Relaxed structures: Fm-3m MgO(100) on I41/a SrAu2O4(101)

8 cells of MgO(100) on 2 of SrAu2O4(101), with [03-1] along [1-1-1]; the film is strained by +4.3% and +0.8% in the plane and −1.2% along its normal. The learned potential PET-MAD placed the film on the substrate, for up to three pairs of terminations. DFT then relaxed up to 6 Å on each side of the interface, with the rest of the substrate held and the rest of the film rigid, and the same atoms of each slab alone.

The interface (32 Au, 72 Mg, 136 O and 16 Sr atoms), relaxed in r2SCAN+rVV10:
256
Lattice="3.0878 5.9623 0 -9.2634 5.9623 0 0 0 53.76" pbc="T T F"
Au -0.204 6.238 7.386
O 1.481 5.248 7.585
Sr 0.178 2.86 7.846
O -5.22 5.345 7.842
Sr -3.062 9.026 7.857
O -1.973 6.837 8.045
O -7.823 6.839 8.16
O -2.054 3.997 8.627
O -5.165 9.998 8.646
O -1.272 1.627 9.489
O -4.41 7.587 9.533
Au -4.602 5.591 9.643
Au 1.691 5.58 9.581
Au -3.027 2.604 9.671
Au -7.688 5.659 9.69
Au -1.635 5.652 9.694
Au -6.123 8.577 9.676
O 1.415 3.627 9.825
O -4.758 3.609 9.859
O -7.071 7.202 10.798
O -0.935 7.195 10.779
O -1.344 4.573 11.375
O -4.427 10.522 11.393
Sr 0.004 2.325 11.643
O 2.131 5.836 11.554
O -4.003 5.854 11.59
Sr -3.095 8.288 11.649
Au -3.086 4.236 12.318
Au -6.174 10.191 12.306
Sr -6.176 6.111 12.971
Sr 0 6.111 12.971
O -2.166 2.598 13.055
O -5.253 8.56 13.055
O -4.836 3.878 13.245
O 1.34 3.878 13.245
O -8.341 7.231 13.859
O -2.166 7.231 13.859
O -1.34 4.833 14.822
O -4.428 10.795 14.822
Au -1.544 2.838 14.952
Au -3.088 5.819 14.952
Au -7.72 8.801 14.952
Au -4.632 8.801 14.952
Au -1.544 8.801 14.952
Au -6.176 11.782 14.952
O -4.836 6.806 15.082
O 1.34 6.806 15.082
O -4.01 4.408 16.045
O 2.166 4.408 16.045
O -7.516 7.761 16.659
O -1.34 7.761 16.659
O -0.922 3.079 16.849
O -4.01 9.041 16.849
Sr -6.176 5.528 16.933
Sr 0 5.528 16.933
Au 0 1.456 17.593
Au -3.088 7.418 17.593
Sr -3.088 3.347 18.254
O -8.341 5.796 18.337
O -2.166 5.796 18.337
Sr -6.176 9.309 18.254
O -4.836 7.076 18.528
O 1.34 7.076 18.528
O -5.253 4.467 19.142
O 0.922 4.467 19.142
O -7.516 8.031 20.105
O -1.34 8.031 20.105
Au 0 3.055 20.235
Au -7.719 6.037 20.235
Au -4.632 6.037 20.235
Au -1.544 6.037 20.235
Au 1.544 6.037 20.235
Au -3.088 9.018 20.235
O -1.748 4.042 20.365
O -4.836 10.004 20.365
O -0.922 1.644 21.328
O -4.01 7.606 21.328
O -4.428 4.997 21.942
O 1.748 4.997 21.942
O -7.098 6.277 22.132
O -0.922 6.277 22.132
Sr -3.088 2.764 22.216
Sr -6.176 8.726 22.216
Au 0.002 4.64 22.866
Au -6.167 4.681 22.905
Sr -3.15 6.513 23.434
Sr 0.046 0.565 23.496
O 0.933 3.015 23.599
O -2.083 9.081 23.621
O -1.759 4.306 23.811
O -4.809 10.247 23.853
O -2.06 1.693 24.395
O -5.18 7.615 24.551
O 1.725 5.227 25.316
O -1.763 7.133 25.329
Au 0.019 6.239 25.419
Au 1.501 3.241 25.55
Au -1.444 3.274 25.506
Au -4.817 3.138 25.574
O -4.506 5.129 25.636
Au -6.176 6.234 25.633
O -7.909 7.218 25.637
Au -4.651 9.236 25.626
O -0.981 4.92 26.534
O -7.141 4.861 26.692
O -0.948 2.199 27.175
Sr -3.07 6.376 27.198
Sr -6.176 11.787 27.23
O -4.579 8.242 27.317
O -7.289 9.459 27.419
Au -2.889 2.188 27.569
O -1.728 8.629 27.557
Mg -7.521 8.728 29.318
Mg -4.577 8.732 29.322
O 0.126 7.17 29.536
O 0.122 1.167 29.608
Mg -1.217 2.767 29.643
O -2.962 4.256 29.611
O -2.969 7.102 29.641
Mg -1.608 8.782 29.628
O -6.068 7.189 29.695
O -6.018 10.277 29.667
O -6.085 4.258 29.768
O 0.144 4.256 29.752
Mg -1.401 5.641 29.778
Mg 1.654 5.634 29.84
Mg -7.519 5.708 29.812
Mg -4.612 5.717 29.829
O -1.424 2.716 31.722
Mg -2.974 4.199 31.744
Mg -2.999 7.215 31.743
O -1.415 8.673 31.724
Mg -6.028 10.134 31.747
Mg 0.166 1.252 31.753
Mg -6.1 4.19 31.796
Mg 0.16 4.187 31.793
O -7.605 5.722 31.813
O -4.502 5.698 31.804
O -1.403 5.722 31.771
O 1.649 5.744 31.796
Mg 0.116 7.233 31.799
Mg -6.06 7.265 31.759
O -7.594 8.701 31.776
O -4.511 8.681 31.785
O 0.116 1.246 33.843
Mg -1.417 2.726 33.843
O -6.049 4.208 33.849
O -2.96 4.206 33.827
O 0.116 4.218 33.844
Mg -7.599 5.713 33.849
Mg -4.513 5.709 33.842
Mg -1.427 5.708 33.839
Mg 1.677 5.712 33.846
O -2.958 7.196 33.839
O 0.12 7.208 33.844
Mg -7.59 8.689 33.846
Mg -4.514 8.681 33.848
Mg -1.428 8.687 33.842
O -6.056 10.183 33.844
O -6.053 7.199 33.851
Mg 0.122 1.236 35.914
O -1.421 2.727 35.914
Mg -6.053 4.217 35.914
Mg -2.965 4.217 35.914
Mg 0.122 4.217 35.914
O -7.597 5.708 35.914
O -4.509 5.708 35.914
O -1.421 5.708 35.914
O 1.666 5.708 35.914
Mg -6.053 7.198 35.914
Mg -2.965 7.198 35.914
Mg 0.122 7.198 35.914
O -7.597 8.689 35.914
O -4.509 8.689 35.914
O -1.421 8.689 35.914
Mg -6.053 10.18 35.914
O 0.122 1.236 37.982
Mg -1.421 2.727 37.982
O -6.053 4.217 37.982
O -2.965 4.217 37.982
O 0.122 4.217 37.982
Mg -7.597 5.708 37.982
Mg -4.509 5.708 37.982
Mg -1.421 5.708 37.982
Mg 1.666 5.708 37.982
O -6.053 7.198 37.982
O -2.965 7.198 37.982
O 0.122 7.198 37.982
Mg -7.597 8.689 37.982
Mg -4.509 8.689 37.982
Mg -1.421 8.689 37.982
O -6.053 10.18 37.982
Mg 0.122 1.236 40.05
O -1.421 2.727 40.05
Mg -6.053 4.217 40.05
Mg -2.965 4.217 40.05
Mg 0.122 4.217 40.05
O -7.597 5.708 40.05
O -4.509 5.708 40.05
O -1.421 5.708 40.05
O 1.666 5.708 40.05
Mg -6.053 7.198 40.05
Mg -2.965 7.198 40.05
Mg 0.122 7.198 40.05
O -7.597 8.689 40.05
O -4.509 8.689 40.05
O -1.421 8.689 40.05
Mg -6.053 10.18 40.05
O 0.121 1.235 42.105
Mg -1.425 2.726 42.12
O -6.055 4.217 42.105
O -2.967 4.217 42.105
O 0.121 4.217 42.105
Mg -7.601 5.707 42.12
Mg -4.513 5.707 42.12
Mg -1.425 5.707 42.12
Mg 1.663 5.707 42.12
O -6.055 7.198 42.105
O -2.967 7.198 42.105
O 0.121 7.198 42.105
Mg -7.601 8.689 42.12
Mg -4.513 8.689 42.12
Mg -1.425 8.689 42.12
O -6.055 10.179 42.105
Mg 0.121 1.237 44.19
O -1.424 2.726 44.172
Mg -6.055 4.218 44.19
Mg -2.967 4.218 44.19
Mg 0.121 4.218 44.19
O -7.6 5.707 44.172
O -4.512 5.707 44.172
O -1.424 5.707 44.172
O 1.664 5.707 44.172
Mg -6.055 7.199 44.19
Mg -2.967 7.199 44.19
Mg 0.121 7.199 44.19
O -7.6 8.688 44.172
O -4.512 8.688 44.172
O -1.424 8.688 44.172
Mg -6.055 10.18 44.19
Mg -1.424 2.727 46.249
Mg -7.599 5.708 46.249
Mg -4.511 5.708 46.249
Mg -1.424 5.708 46.249
Mg 1.664 5.708 46.249
Mg -7.599 8.689 46.249
Mg -4.511 8.689 46.249
Mg -1.424 8.689 46.249
O 0.121 1.236 46.271
O -6.055 4.217 46.271
O -2.967 4.217 46.271
O 0.121 4.217 46.271
O -6.055 7.198 46.271
O -2.967 7.198 46.271
O 0.121 7.198 46.271
O -6.055 10.179 46.271

The strained slab of Fm-3m MgO(100) alone (72 Mg and 72 O atoms), relaxed in r2SCAN+rVV10:
144
Lattice="3.0878 5.9623 0 -9.2634 5.9623 0 0 0 30.24" pbc="T T F"
O 0.057 1.021 6.816
O -6.119 4.003 6.816
O -3.031 4.003 6.816
O 0.057 4.003 6.816
O -6.119 6.984 6.816
O -3.031 6.984 6.816
O 0.057 6.984 6.816
O -6.119 9.965 6.816
Mg -1.488 2.512 6.859
Mg -7.663 5.493 6.859
Mg -4.575 5.493 6.859
Mg -1.488 5.493 6.859
Mg 1.6 5.493 6.859
Mg -7.663 8.474 6.859
Mg -4.575 8.474 6.859
Mg -1.487 8.474 6.859
Mg 0.057 1.021 8.906
O -1.487 2.512 8.914
Mg -6.119 4.003 8.906
Mg -3.031 4.003 8.906
Mg 0.057 4.003 8.906
O -7.663 5.493 8.914
O -4.575 5.493 8.914
O -1.487 5.493 8.914
O 1.6 5.493 8.914
Mg -6.119 6.984 8.906
Mg -3.031 6.984 8.906
Mg 0.057 6.984 8.906
O -7.663 8.474 8.914
O -4.575 8.474 8.914
O -1.487 8.474 8.914
Mg -6.119 9.965 8.906
O 0.057 1.021 10.981
Mg -1.487 2.512 10.982
O -6.119 4.003 10.981
O -3.031 4.003 10.981
O 0.057 4.003 10.981
Mg -7.663 5.493 10.982
Mg -4.575 5.493 10.982
Mg -1.487 5.493 10.982
Mg 1.601 5.493 10.982
O -6.119 6.984 10.981
O -3.031 6.984 10.981
O 0.057 6.984 10.981
Mg -7.663 8.474 10.982
Mg -4.575 8.474 10.982
Mg -1.487 8.474 10.982
O -6.119 9.965 10.981
Mg 0.057 1.021 13.052
O -1.487 2.512 13.052
Mg -6.119 4.003 13.052
Mg -3.031 4.003 13.052
Mg 0.057 4.003 13.052
O -7.663 5.493 13.052
O -4.575 5.493 13.052
O -1.487 5.493 13.052
O 1.601 5.493 13.052
Mg -6.119 6.984 13.052
Mg -3.031 6.984 13.052
Mg 0.057 6.984 13.052
O -7.663 8.474 13.052
O -4.575 8.474 13.052
O -1.487 8.474 13.052
Mg -6.119 9.965 13.052
O 0.057 1.021 15.12
Mg -1.487 2.512 15.12
O -6.119 4.003 15.12
O -3.031 4.003 15.12
O 0.057 4.003 15.12
Mg -7.663 5.493 15.12
Mg -4.575 5.493 15.12
Mg -1.487 5.493 15.12
Mg 1.601 5.493 15.12
O -6.119 6.984 15.12
O -3.031 6.984 15.12
O 0.057 6.984 15.12
Mg -7.663 8.474 15.12
Mg -4.575 8.474 15.12
Mg -1.487 8.474 15.12
O -6.119 9.965 15.12
Mg 0.057 1.021 17.188
O -1.487 2.512 17.188
Mg -6.119 4.003 17.188
Mg -3.031 4.003 17.188
Mg 0.057 4.003 17.188
O -7.663 5.493 17.188
O -4.575 5.493 17.188
O -1.487 5.493 17.188
O 1.601 5.493 17.188
Mg -6.119 6.984 17.188
Mg -3.031 6.984 17.188
Mg 0.057 6.984 17.188
O -7.663 8.474 17.188
O -4.575 8.474 17.188
O -1.487 8.474 17.188
Mg -6.119 9.965 17.188
O 0.055 1.021 19.244
O -6.121 4.002 19.244
O -3.033 4.002 19.244
O 0.055 4.002 19.244
O -6.121 6.983 19.244
O -3.033 6.983 19.244
O 0.055 6.983 19.244
O -6.121 9.964 19.244
Mg -1.491 2.512 19.259
Mg -7.666 5.493 19.259
Mg -4.579 5.493 19.259
Mg -1.491 5.493 19.259
Mg 1.597 5.493 19.259
Mg -7.666 8.474 19.259
Mg -4.578 8.474 19.259
Mg -1.491 8.474 19.259
Mg 0.055 1.022 21.328
O -1.49 2.511 21.31
Mg -6.12 4.003 21.328
Mg -3.032 4.003 21.328
Mg 0.055 4.003 21.328
O -7.665 5.492 21.31
O -4.578 5.492 21.31
O -1.49 5.492 21.31
O 1.598 5.492 21.31
Mg -6.12 6.984 21.328
Mg -3.033 6.984 21.328
Mg 0.055 6.984 21.328
O -7.665 8.474 21.31
O -4.578 8.474 21.31
O -1.49 8.474 21.31
Mg -6.12 9.966 21.328
O 0.055 1.021 23.41
Mg -1.489 2.512 23.387
O -6.12 4.002 23.41
O -3.032 4.002 23.41
O 0.055 4.002 23.41
Mg -7.665 5.493 23.387
Mg -4.577 5.493 23.387
Mg -1.489 5.493 23.387
Mg 1.599 5.493 23.387
O -6.12 6.984 23.41
O -3.032 6.984 23.41
O 0.055 6.984 23.41
Mg -7.665 8.474 23.387
Mg -4.577 8.474 23.387
Mg -1.489 8.474 23.387
O -6.12 9.965 23.41

The interface (32 Au, 72 Mg, 136 O and 16 Sr atoms), relaxed in r2SCAN+rVV10:
256
Lattice="3.0878 5.9623 0 -9.2634 5.9623 0 0 0 53.76" pbc="T T F"
O -1.667 2.176 6.533
Au 0.185 7.117 7.485
Sr -0.228 3.134 8.216
O 0.806 5.412 8.285
Sr -2.964 8.915 8.398
O -1.572 6.807 8.5
O -5.962 5.654 8.602
O -5.105 9.943 9.031
O -2.201 4.137 9.138
O -4.364 7.644 10.039
O -1.31 1.669 10.057
Au -7.415 5.468 10.113
Au 1.575 5.617 10.13
Au -6.113 8.59 10.107
Au -3.051 2.688 10.224
O 1.389 3.607 10.189
Au -4.625 5.674 10.168
Au -1.518 5.695 10.188
O -4.814 3.677 10.34
O -7.012 7.152 11.188
O -0.888 7.237 11.306
O -1.327 4.585 11.876
O 2.165 5.828 12.037
O -4.507 10.593 11.963
Sr 0.043 2.313 12.146
O -3.896 5.874 12.056
Sr -3.081 8.313 12.214
Au -3.061 4.233 12.827
Au -6.208 10.18 12.826
Sr -6.176 6.111 13.486
Sr 0 6.111 13.486
O -2.166 2.598 13.57
O -5.253 8.56 13.57
O -4.836 3.878 13.76
O 1.34 3.878 13.76
O -8.341 7.231 14.374
O -2.166 7.231 14.374
O -1.34 4.833 15.337
O -4.428 10.795 15.337
Au -1.544 2.838 15.467
Au -3.088 5.819 15.467
Au -7.72 8.801 15.467
Au -4.632 8.801 15.467
Au -1.544 8.801 15.467
Au -6.176 11.782 15.467
O -4.836 6.806 15.597
O 1.34 6.806 15.597
O -4.01 4.408 16.56
O 2.166 4.408 16.56
O -7.516 7.761 17.174
O -1.34 7.761 17.174
O -0.922 3.079 17.365
Sr -6.176 5.528 17.448
Sr 0 5.528 17.448
O -4.01 9.041 17.365
Au 0 1.456 18.109
Au -3.088 7.418 18.109
Sr -3.088 3.347 18.769
Sr -6.176 9.309 18.769
O -8.341 5.796 18.852
O -2.166 5.796 18.852
O -4.836 7.076 19.043
O 1.34 7.076 19.043
O -5.253 4.467 19.657
O 0.922 4.467 19.657
O -7.516 8.031 20.62
O -1.34 8.031 20.62
Au 0 3.055 20.75
Au -7.719 6.037 20.75
Au -4.632 6.037 20.75
Au -1.544 6.037 20.75
Au 1.544 6.037 20.75
Au -3.088 9.018 20.75
O -1.748 4.042 20.88
O -4.836 10.004 20.88
O -0.922 1.644 21.843
O -4.01 7.606 21.843
O -4.428 4.997 22.457
O 1.748 4.997 22.457
O -7.098 6.277 22.648
O -0.922 6.277 22.648
Sr -3.088 2.764 22.731
Sr -6.176 8.726 22.731
Au -6.171 4.64 23.342
Au -0.013 4.657 23.409
Sr 0.009 0.58 24.028
Sr -3.128 6.534 23.999
O -2.239 8.942 24.031
O 0.85 3.044 24.192
O -4.766 10.225 24.256
O -1.729 4.285 24.377
O -2.107 1.689 24.978
O -5.284 7.686 25.032
O -4.505 5.195 25.824
Au -4.69 3.182 25.913
O 1.811 5.259 25.963
Au 0.046 6.224 26.024
O -1.738 7.152 26.026
Au -1.454 3.236 26.097
Au 1.621 3.252 26.061
Au -6.205 6.245 26.066
Au -4.869 9.359 26.108
O -7.911 7.246 26.183
O -0.84 4.821 27.13
O -7.178 4.896 27.163
O -6.331 9.195 27.619
O -3.898 3.351 27.691
Sr -3.011 5.71 27.746
Sr 0.029 0.082 27.89
O -1.232 2.246 27.869
Au 0.024 7.745 28.626
O -1.71 7.123 29.207
O 0.417 6.953 30.544
O 0.124 1.029 30.564
Mg -1.369 2.639 30.608
O -3.059 4.183 30.598
Mg -1.502 5.598 30.631
Mg -1.886 8.567 30.576
O -6.243 4.117 30.739
O 0.078 4.066 30.704
O -6.232 7.054 30.738
Mg -7.679 8.526 30.674
Mg -4.759 8.553 30.747
O -6.158 10.048 30.71
Mg 1.64 5.449 30.797
Mg -7.662 5.558 30.806
Mg -4.708 5.582 30.814
O -3.412 7.097 30.829
O -1.524 2.587 32.719
Mg -3.086 4.068 32.68
O -1.503 5.608 32.708
Mg 0.033 7.087 32.737
O -1.533 8.524 32.681
Mg 0.021 1.106 32.77
Mg -6.196 4.062 32.809
Mg 0.007 4.082 32.764
O -4.665 5.532 32.831
O -7.734 5.575 32.827
O 1.57 5.582 32.796
Mg -6.189 7.069 32.816
Mg -3.127 7.052 32.785
O -7.727 8.552 32.786
O -4.678 8.577 32.839
Mg -6.172 10.033 32.825
Mg -1.545 2.598 34.835
O -3.076 4.072 34.814
O -0.008 4.09 34.837
Mg -1.541 5.573 34.824
O -3.078 7.056 34.841
O 0.002 7.071 34.827
Mg -1.532 8.546 34.828
O -0.007 1.112 34.851
O -6.171 4.061 34.86
Mg -7.725 5.574 34.868
Mg -4.629 5.552 34.856
Mg 1.543 5.582 34.855
O -6.183 7.059 34.869
Mg -4.639 8.548 34.871
Mg -7.73 8.556 34.858
O -6.189 10.049 34.872
Mg -0.001 1.099 36.919
O -1.545 2.59 36.919
Mg -6.177 4.08 36.919
Mg -3.089 4.08 36.919
Mg -0.001 4.08 36.919
O -7.721 5.571 36.919
O -4.633 5.571 36.919
O -1.545 5.571 36.919
O 1.543 5.571 36.919
Mg -6.177 7.062 36.919
Mg -3.089 7.062 36.919
Mg -0.001 7.062 36.919
O -7.721 8.552 36.919
O -4.633 8.552 36.919
O -1.545 8.552 36.919
Mg -6.177 10.043 36.919
O -0.001 1.099 38.987
Mg -1.545 2.59 38.987
O -6.177 4.08 38.987
O -3.089 4.08 38.987
O -0.001 4.08 38.987
Mg -7.721 5.571 38.987
Mg -4.633 5.571 38.987
Mg -1.545 5.571 38.987
Mg 1.543 5.571 38.987
O -6.177 7.062 38.987
O -3.089 7.062 38.987
O -0.001 7.062 38.987
Mg -7.721 8.552 38.987
Mg -4.633 8.552 38.987
Mg -1.545 8.552 38.987
O -6.177 10.043 38.987
Mg -0.001 1.099 41.055
O -1.545 2.59 41.055
Mg -6.177 4.08 41.055
Mg -3.089 4.08 41.055
Mg -0.001 4.08 41.055
O -7.721 5.571 41.055
O -4.633 5.571 41.055
O -1.545 5.571 41.055
O 1.543 5.571 41.055
Mg -6.177 7.062 41.055
Mg -3.089 7.062 41.055
Mg -0.001 7.062 41.055
O -7.721 8.552 41.055
O -4.633 8.552 41.055
O -1.545 8.552 41.055
Mg -6.177 10.043 41.055
O -0.003 1.099 43.111
Mg -1.548 2.59 43.126
O -6.178 4.08 43.111
O -3.091 4.08 43.111
O -0.003 4.08 43.111
Mg -7.724 5.571 43.126
Mg -4.636 5.571 43.126
Mg -1.548 5.571 43.126
Mg 1.539 5.571 43.126
O -6.178 7.061 43.111
O -3.091 7.061 43.111
O -0.003 7.061 43.111
Mg -7.724 8.552 43.126
Mg -4.636 8.552 43.126
Mg -1.548 8.552 43.126
O -6.178 10.042 43.111
Mg -0.002 1.1 45.195
O -1.548 2.589 45.177
Mg -6.178 4.081 45.195
Mg -3.09 4.081 45.195
Mg -0.002 4.081 45.195
O -7.723 5.57 45.177
O -4.635 5.57 45.177
O -1.548 5.57 45.177
O 1.54 5.57 45.177
Mg -6.178 7.062 45.195
Mg -3.09 7.062 45.195
Mg -0.002 7.062 45.195
O -7.723 8.552 45.177
O -4.635 8.552 45.177
O -1.548 8.552 45.177
Mg -6.178 10.043 45.195
O -0.002 1.099 47.277
Mg -1.547 2.59 47.254
O -6.178 4.08 47.277
O -3.09 4.08 47.277
O -0.002 4.08 47.277
Mg -7.723 5.571 47.254
Mg -4.635 5.571 47.254
Mg -1.547 5.571 47.254
Mg 1.541 5.571 47.254
O -6.178 7.061 47.277
O -3.09 7.061 47.277
O -0.002 7.061 47.277
Mg -7.723 8.552 47.254
Mg -4.635 8.552 47.254
Mg -1.547 8.552 47.254
O -6.178 10.043 47.277
